Relaxed surfaces of La3Si2Co4B2Br (P4/mmm)

Miller indices refer to the conventional cell with roughly a = 3.8 Å, c = 15.0 Å. A slab's termination, or an adsorbate's site, needn't be the most stable one. Unless it was free, the lattice is the bulk crystal's, which may come from another functional.

A (215) slab (16 B, 8 Br, 32 Co, 24 La and 16 Si atoms), relaxed in r2SCAN with the first 36 atoms held:
96
Lattice="8.3615 0 0 0 16.9418 0 0 0 27.2085" pbc="T T F"
Si 5.853 2.329 11.515
La 0 4.127 11.456
Co 0.836 7.397 11.523
B 3.345 0.168 11.78
La 0.836 15.407 11.785
Co 1.672 1.269 12.116
Br 6.689 13.01 12.183
Co 3.345 7.81 12.25
B 1.672 8.911 12.587
La 4.181 10.613 12.582
Co 4.181 1.682 12.844
La 5.017 4.952 12.911
Si 7.525 6.75 12.852
Si 2.508 3.154 12.969
Co 5.853 8.222 12.978
B 0 0.993 13.234
La 5.853 16.233 13.239
Co 6.689 2.094 13.571
Br 3.345 13.836 13.638
Co 0 8.635 13.705
B 6.689 9.736 14.041
La 0.836 11.439 14.037
Co 0.836 2.507 14.298
Si 4.181 7.575 14.306
Si 7.525 3.98 14.424
La 1.672 5.778 14.365
Co 2.508 9.048 14.432
La 2.508 0.116 14.693
B 5.017 1.819 14.689
Co 3.345 2.92 15.025
Br 0 14.661 15.092
Co 5.017 9.461 15.159
B 3.345 10.562 15.496
La 5.853 12.264 15.491
Co 5.853 3.333 15.752
Si 0.836 8.401 15.761
La 8.175 14.983 7.44
La 6.264 7.176 7.749
Br 8.334 9.765 7.883
Si 0.949 4.287 8.06
Co 4.939 5.179 8.083
La 6.866 2.196 8.388
B 3.289 6.025 8.398
Si 4.324 0.451 8.502
Co 6.153 16.087 8.702
Co 7.653 5.458 8.871
B 1.85 15.48 9.2
Co 1.66 5.981 9.39
Br 4.904 11.071 9.376
Co 0.181 16.418 9.423
La 2.493 8.715 9.506
La 3.331 3.173 9.614
La 4.489 14.524 9.587
B 8.353 6.941 9.843
Co 2.6 0.069 9.954
Si 0.871 1.519 10.034
Si 5.865 4.85 10.031
Co 4.19 6.41 10.132
B 6.762 16.374 10.483
Co 5.032 0.419 10.696
Co 6.633 6.87 10.828
Br 1.61 11.825 10.907
La 7.458 9.698 10.976
B 5.003 7.9 11.192
Co 7.55 0.917 11.427
Si 2.494 5.869 11.446
Si 4.206 4.854 15.833
Co 7.501 9.826 15.849
La 6.626 6.707 15.86
B 1.677 2.843 16.086
La 7.614 1.044 16.249
Co 0.04 3.863 16.446
Br 5.073 15.926 16.476
Co 1.657 10.313 16.583
B 8.291 11.292 16.832
Co 2.497 4.329 17.139
Si 0.8 5.881 17.236
Si 5.809 9.275 17.266
Co 4.073 10.712 17.327
B 6.711 3.607 17.502
La 3.377 7.558 17.611
La 4.099 2.034 17.691
Co 5.051 4.667 17.88
Co 6.496 11.31 17.88
La 2.099 13.111 17.866
Br 1.666 16.627 17.996
B 4.79 12.266 18.062
Co 7.381 5.219 18.405
Co 0.516 11.474 18.638
Si 2.371 10.209 18.775
B 3.444 4.784 18.88
La 8.207 8.497 18.87
Co 1.775 5.6 19.182
Si 5.684 6.348 19.244
La 0.465 3.669 19.562
La 6.628 12.19 20.05

A (312) slab (18 B, 9 Br, 36 Co, 27 La and 18 Si atoms), relaxed in r2SCAN with the first 43 atoms held:
108
Lattice="11.825 0 0 4.73 14.9232 0 0 0 27.0631" pbc="T T F"
La 8.277 6.146 11.432
B 10.642 12.303 11.641
B 2.365 4.682 11.667
La 4.73 10.839 11.876
Si 8.277 2.697 11.985
Co 8.869 13.178 12.1
Co 14.781 13.178 12.1
La 2.365 1.124 12.238
Br 10.642 8.586 12.238
Co 6.504 3.994 12.376
Co 12.416 3.994 12.376
Si 13.007 14.475 12.49
La 4.73 6.333 12.599
B 10.642 4.869 12.834
B 7.095 12.49 12.809
La 13.007 11.026 13.044
Si 4.73 2.884 13.153
Co 5.321 13.366 13.267
Co 11.234 13.366 13.267
La 10.642 1.312 13.405
Br 7.095 8.773 13.405
Co 2.956 4.181 13.544
Co 8.869 4.181 13.544
Si 9.46 14.662 13.658
La 13.007 6.521 13.767
B 7.095 5.057 14.002
B 15.372 12.677 13.976
La 9.46 11.213 14.211
Si 1.182 3.072 14.321
Co 7.686 13.553 14.435
Co 13.599 13.553 14.435
La 7.095 1.499 14.573
Br 3.547 8.961 14.573
Co 5.321 4.369 14.711
Co 11.234 4.369 14.711
Si 5.912 14.85 14.825
La 9.46 6.708 14.934
B 11.825 12.865 15.144
B 3.547 5.244 15.169
La 5.912 11.401 15.379
Si 9.46 3.259 15.488
Co 10.051 13.74 15.602
Co 15.964 13.74 15.602
La 4.843 11.207 7.535
Si 15.405 13.731 7.63
La 1.272 0.192 8.497
La 4.046 4.941 8.53
B 13.027 4.244 8.555
La 12.23 10.975 8.789
Co 7.555 12.458 8.781
Co 13.736 12.719 8.755
Si 11.789 13.851 8.825
Co 11.333 3.659 9.104
Co 5.56 3.267 9.191
La 9.32 0.822 9.542
B 9.528 4.257 9.533
Si 3.601 2.167 9.562
B 5.899 12.107 9.597
Co 4.158 12.871 9.794
Br 6.058 8.265 9.882
Co 10.137 12.81 9.873
Co 1.851 3.487 10.101
Co 7.743 3.791 10.122
Si 8.352 14.114 10.102
La 8.321 10.76 10.238
La 11.919 5.994 10.258
B 14.245 12.233 10.535
B 5.919 4.489 10.613
Si 11.847 2.353 10.804
La 5.988 0.921 10.907
Co 12.43 12.956 10.944
Co 6.518 13.172 11.031
Br 14.152 8.505 11.058
Co 4.122 3.776 11.202
Co 10.099 3.711 11.29
Si 4.661 14.433 11.294
Br 11.852 9.102 15.614
Co 7.626 4.458 15.803
Co 1.755 4.616 15.871
Si 9.463 0.195 16.021
La 3.455 1.688 15.95
B 8.275 13.027 16.189
B 11.762 5.339 16.251
Si 5.833 3.405 16.693
La 5.603 6.879 16.735
La 14.142 11.488 16.727
Co 6.474 13.74 16.701
Co 12.338 14.038 16.705
Br 8.122 9.267 16.835
Co 4.073 4.716 16.921
Co 9.979 4.792 17.011
La 11.932 1.949 17.237
Si 5.851 0.394 17.255
B 8.219 5.474 17.296
B 4.72 13.315 17.369
Co 8.648 14.202 17.642
Co 14.674 13.809 17.74
Si 2.394 3.813 17.986
Co 6.517 5.121 17.991
Co 12.244 4.873 18.062
La 13.395 6.777 18.229
La 8.186 2.42 18.274
Br 3.82 9.082 18.261
La 10.15 12.461 18.258
B 12.944 13.319 18.277
Si 10.552 3.873 19.169
La 9.38 6.454 19.331
Br 11.319 8.84 19.474

A (212) slab (14 B, 7 Br, 28 Co, 21 La and 14 Si atoms), relaxed in r2SCAN with the first 32 atoms held:
84
Lattice="8.3615 0 0 1.6723 15.1094 0 0 0 27.02" pbc="T T F"
Si 2.508 14.852 11.416
La 5.853 6.625 11.569
Co 6.689 13.664 11.686
La 3.345 1.481 11.879
Br 8.362 9.035 11.879
Co 1.672 4.407 12.072
La 2.508 11.445 12.19
Si 5.853 3.219 12.342
Co 9.198 13.849 12.501
B 8.362 5.365 12.712
B 5.017 13.077 12.677
Co 4.181 4.592 12.888
Si 5.853 0.113 13.047
La 2.508 6.996 13.2
Co 3.345 14.034 13.317
La 8.362 1.851 13.51
Br 5.017 9.406 13.51
Co 6.689 4.777 13.703
La 7.525 11.816 13.82
Si 2.508 3.589 13.973
Co 5.853 14.219 14.132
B 5.017 5.735 14.343
B 1.672 13.447 14.308
Co 0.836 4.963 14.519
Si 2.508 0.483 14.678
La 7.525 7.366 14.83
Co 8.362 14.404 14.948
La 5.017 2.221 15.141
Br 1.672 9.776 15.141
Co 3.345 5.148 15.334
La 4.181 12.186 15.451
Si 7.525 3.959 15.604
La 4.568 5.049 7.808
La 1.899 11.375 7.859
Si 9.213 13.983 7.937
Br 8.158 9.028 8.072
B 1.674 4.351 8.164
Co 6.135 3.405 8.336
La 1.7 0.315 8.374
Co 4.917 12.827 8.586
Co 8.411 3.842 8.941
Si 4.218 2.318 8.986
Co 7.671 13.221 9.35
B 6.716 4.767 9.631
B 3.411 12.428 9.628
Co 2.557 3.697 9.651
La 0.738 6.328 9.713
La 6.235 11.176 9.663
Si 5.897 14.507 9.711
La 6.754 1.042 10.02
Co 1.712 13.258 10.064
Br 3.433 8.45 10.201
Co 5.003 3.953 10.458
Si 0.84 2.76 10.708
Co 4.241 13.554 10.929
B 3.34 4.818 11.095
B 8.391 12.817 11.072
Co 7.559 4.175 11.332
Co 2.474 14.636 15.688
B 1.643 5.994 15.948
B 6.694 13.993 15.925
Co 5.793 5.257 16.091
Si 7.521 0.941 16.312
Co 5.031 14.858 16.562
Br 6.601 10.361 16.819
La 1.607 2.66 17
Co 8.322 5.553 16.956
Si 4.137 4.305 17.309
La 9.296 12.483 17.307
Co 5.805 0.005 17.369
B 6.623 6.383 17.392
La 3.799 7.636 17.357
B 3.318 14.044 17.389
Co 2.363 5.59 17.67
Si 4.143 1.383 18.034
Co 9.984 14.969 18.079
Co 5.117 5.984 18.434
La 6.662 3.386 18.646
Co 2.227 0.296 18.685
Br 1.876 9.783 18.948
B 8.36 14.461 18.856
Si 0.821 4.828 19.083
La 8.134 7.436 19.161
La 5.466 13.762 19.212

A (102) slab (8 B, 4 Br, 16 Co, 12 La and 8 Si atoms), relaxed in r2SCAN with the first 18 atoms held:
48
Lattice="3.7394 0 0 0 16.5239 0 0 0 28.6518" pbc="T T F"
Co 1.87 10.632 11.944
Si 1.87 15.405 12.27
La 1.87 7.758 12.582
Co 0 16.492 12.822
Br 0 4.877 13.217
La 0 13.139 13.217
Co 0 9.786 13.611
La 1.87 1.996 13.851
Si 1.87 10.873 14.163
Co 1.87 15.646 14.489
B 0 16.352 14.847
B 0 8.234 14.92
Co 1.87 8.94 15.279
Si 1.87 13.713 15.605
La 1.87 6.065 15.916
Co 0 14.8 16.156
Br 0 3.185 16.551
La 0 11.447 16.551
Co 1.87 2.74 8.305
B 0 3.137 8.428
B 0 11.933 8.429
Co 1.87 12.21 8.788
Si 1.87 0.582 8.922
La 1.87 9.723 9.082
Co 0 1.602 9.582
La 0 14.834 9.572
Br 0 6.842 9.997
Co 0 11.59 10.4
La 1.87 3.908 10.451
Si 1.87 12.669 10.949
Co 1.87 0.817 11.19
B 0 1.523 11.545
B 0 10.026 11.621
Co 0 8.143 16.94
La 1.87 0.189 17.295
Si 1.87 9.224 17.622
Co 1.87 13.809 17.836
B 0 6.567 18.108
B 0 14.39 18.112
Co 1.87 7.129 18.524
Si 1.87 11.491 19.084
Co 0 12.784 19.238
La 1.87 4.28 19.433
Br 0 1.392 19.769
Co 0 6.129 19.971
La 0 9.19 20.101
La 1.87 14.051 20.583
Si 1.87 6.822 20.923

A (211) slab (14 B, 7 Br, 28 Co, 21 La and 14 Si atoms), relaxed in r2SCAN with the first 30 atoms held:
84
Lattice="8.3615 0 0 -3.3446 14.8292 0 0 0 27.1341" pbc="T T F"
Si 2.508 14.095 11.502
Co -1.672 12.885 11.64
B 0 4.523 11.747
Co 4.181 3.736 11.837
La 2.508 10.624 11.896
La 0 0.943 12.154
La 2.508 6.091 12.411
Co 0.836 12.979 12.471
B 5.017 12.192 12.56
Co 6.689 3.831 12.668
Si 2.508 2.62 12.805
Br 5.017 8.452 12.985
Si -0.836 14.284 13.164
Co 3.345 13.073 13.302
B 5.017 4.712 13.409
Co 0.836 3.925 13.498
La -0.836 10.813 13.558
La 5.017 1.132 13.815
La -0.836 6.279 14.073
Co -2.508 13.167 14.132
B 1.672 12.381 14.222
Co 3.345 4.019 14.329
Si 7.525 2.808 14.467
Br 1.672 8.64 14.646
Si 4.181 14.472 14.826
Co 0 13.262 14.963
B 1.672 4.9 15.071
Co 5.853 4.113 15.16
La 4.181 11.002 15.22
La 1.672 1.32 15.477
La 1.588 11.282 7.582
Si 4.223 1.798 7.738
Br -0.272 8.815 7.665
Si 0.805 13.984 7.967
La 1.08 4.912 8.423
La 6.745 0.423 8.489
Co 4.937 12.393 8.472
Co 2.677 3.047 8.725
B 6.683 4.071 8.787
Co -0.664 12.81 9.232
Co 5.095 3.244 9.324
Si 0.833 2.091 9.422
La -2.228 10.618 9.441
B 3.364 11.962 9.388
Br 3.511 7.978 9.725
Si -2.475 13.947 9.766
Co 1.697 12.752 9.943
B 3.411 4.119 10.107
Co 7.57 3.396 10.248
La 3.329 0.723 10.484
La 5.809 5.874 10.571
B 0.035 12.152 10.888
Co 4.225 12.868 10.855
Co 1.641 3.622 10.995
Si 5.847 2.332 11.175
Br -0.029 8.246 11.492
Co 2.467 13.416 15.733
B -1.678 12.746 15.886
Co 0.036 4.151 15.984
La 4.209 6.414 16.038
Si 4.181 2.928 16.121
Br -1.655 8.947 16.295
Si 0.819 14.748 16.492
Co 5.015 13.525 16.633
B 6.718 4.952 16.684
Co 2.477 4.197 16.811
La 0.877 11.229 17.054
La 6.615 1.527 17.323
B 3.291 12.857 17.41
Co -0.92 13.719 17.445
Co 5.035 4.304 17.623
Si 0.784 3.044 17.865
La 0.873 6.38 18.04
Br 3.058 8.978 17.995
Si 0.787 0.247 18.248
Co 1.583 13.6 18.215
Co -0.918 4.401 18.388
B 3.447 4.789 18.525
Co 3.907 13.987 18.849
B -0.034 13.001 18.907
La 3.284 1.769 18.979
Co 1.708 4.535 19.213
La 5.429 12.301 19.252
La 5.901 4.434 20.114

A (213) slab (14 B, 7 Br, 28 Co, 21 La and 14 Si atoms), relaxed in r2SCAN with the first 33 atoms held:
84
Lattice="8.3615 0 0 -1.6723 15.5653 0 0 0 26.5778" pbc="T T F"
La 3.345 2.156 11.264
Co 3.345 14.791 11.379
Si 5.853 3.933 11.542
B 0 6.106 11.686
Co 4.181 5.356 11.941
La 2.508 7.779 12
Br 5.017 10.208 12.056
La -0.836 12.637 12.112
Co 5.853 15.06 12.17
B 1.672 14.311 12.426
Si 5.853 0.918 12.569
Co 6.689 5.626 12.733
La 0 2.695 12.847
Co 0 15.33 12.962
Si 2.508 4.472 13.126
B 5.017 6.645 13.269
Co 0.836 5.895 13.524
La -0.836 8.318 13.583
Br 1.672 10.747 13.639
La 4.181 13.176 13.695
Co 4.181 0.034 13.753
B 6.689 14.85 14.009
Si 2.508 1.457 14.152
Co 3.345 6.165 14.316
La 5.017 3.234 14.43
Co 6.689 0.303 14.545
Si 7.525 5.011 14.709
B 1.672 7.184 14.852
Co 5.853 6.434 15.107
La 4.181 8.857 15.166
Br 6.689 11.286 15.222
Co 0.836 0.573 15.337
La 0.836 13.715 15.278
Si 6.001 14.802 7.659
La 1.888 0.823 7.924
Si 4.273 3.048 7.928
Co -0.066 3.907 8.153
La 6.36 12.095 8.236
La 1.206 5.941 8.257
Co 1.674 13.395 8.538
B 6.635 4.651 8.617
Br 3.51 8.904 8.926
Co 2.628 4.021 8.974
Co 4.4 14.017 9.074
La 6.618 1.616 9.281
Si 2.582 15.282 9.332
B -0.014 13.397 9.377
Co 4.992 4.444 9.565
Co 6.735 14.291 9.853
Si 0.852 3.178 10.003
La 2.572 11.983 10.062
B 3.317 5.309 10.21
La 5.835 7.051 10.256
Co 7.552 4.726 10.386
Br -0.084 9.675 10.454
Co 0.847 14.605 10.633
B 5.055 13.846 10.844
Si 0.809 0.5 10.951
Co 1.61 5.03 11.17
B 5.024 0.022 15.555
Si 7.547 2.05 15.744
Co 0.005 6.726 15.882
Co 3.363 0.917 16.113
La 1.63 3.853 16.228
Si 4.168 5.514 16.331
B 6.652 7.659 16.336
Co 2.466 6.936 16.652
Br 3.277 12.208 16.758
Co 5.817 1.257 16.887
B 1.668 0.149 17.069
La 5.964 14.192 17.111
Co 4.868 7.415 17.306
Si 4.144 2.669 17.417
Co -0.037 1.188 17.639
La 0.495 9.223 17.615
B 3.204 8.264 17.749
La 6.673 4.635 17.822
Si 0.818 6.225 18.014
Co 7.297 7.488 18.127
Co 2.237 1.663 18.182
B 6.694 0.757 18.441
La 3.816 0.048 18.842
Br 6.881 11.462 18.988
La 5.327 8.806 19.422

A (214) slab (14 B, 7 Br, 28 Co, 21 La and 14 Si atoms), relaxed in r2SCAN with the first 31 atoms held:
84
Lattice="8.3615 0 0 3.3446 16.1819 0 0 0 26.2204" pbc="T T F"
B 8.362 6.737 11.002
Si 5.853 4.561 11.071
La 2.508 8.433 11.15
Co 4.181 6.016 11.329
Co 8.362 16.042 11.369
Co 7.525 0.205 12.131
Co 6.689 6.362 12.09
La 4.181 13.971 12.309
Si 5.853 1.661 12.388
La 8.362 3.456 12.491
B 5.017 7.429 12.525
Br 10.034 11.547 12.491
B 6.689 15.666 12.458
Si 2.508 5.252 12.594
La 7.525 9.124 12.673
Co 1.672 0.551 12.892
Co 9.198 6.708 12.852
Co 3.345 7.053 13.613
Co 4.181 0.897 13.653
La 9.198 14.662 13.832
Si 2.508 2.352 13.911
B 8.362 0.176 13.981
La 5.017 4.148 14.014
B 10.034 8.12 14.047
Br 6.689 12.239 14.014
Si 7.525 5.944 14.117
La 4.181 9.816 14.196
Co 6.689 1.242 14.415
Co 5.853 7.399 14.375
Co 8.362 7.744 15.136
Co 0.836 1.588 15.176
Si 4.252 3.257 7.592
La 9.554 6.174 7.725
Si 11.035 15.762 7.701
La 1.932 0.946 7.769
Br 3.209 8.896 8.007
B 6.687 5.463 8.275
La 3.099 13.006 8.293
B 8.621 13.618 8.277
Co 2.664 4.424 8.535
Co 6.926 14.377 8.734
Co 5.078 4.867 9.019
La 6.637 2.027 9.124
Co 9.359 15.068 9.092
Si 4.268 0.233 9.328
Si 0.823 3.691 9.492
La 5.803 7.71 9.495
B 5.079 14.425 9.463
B 3.382 5.794 9.617
Br 8.22 9.891 9.628
Co 7.578 5.244 9.876
Co 3.403 15.325 9.886
Co 1.626 5.618 10.575
La 7.503 13.004 10.631
Co 5.87 15.76 10.648
Si 0.818 1.04 10.803
La 3.391 2.716 10.912
B 10.071 15.068 10.911
Br 4.908 10.925 10.964
B 4.989 1.124 15.432
B 6.699 8.794 15.429
Br 3.388 13.212 15.376
Si 7.514 3.064 15.481
La 5.881 15.455 15.511
La 1.626 4.942 15.632
Si 4.222 6.577 15.692
Co 2.505 8.076 15.834
Co 3.348 2.101 15.93
La 8.805 10.483 16.408
Co 5.688 2.484 16.58
Co 5.053 8.466 16.556
B 1.689 1.563 16.964
B 3.459 9.373 17.001
Br 8.384 14.006 16.98
Si 4.198 4.13 17.111
La 7.381 0.416 17.226
La 6.828 5.631 17.21
Si 9.148 7.444 17.253
Co 7.249 8.63 17.258
Co 8.492 2.647 17.401
Co 2.279 3.246 17.935
Co 1.914 9.164 18.044
La 3.403 7.121 18.598
La 3.661 1.829 18.905
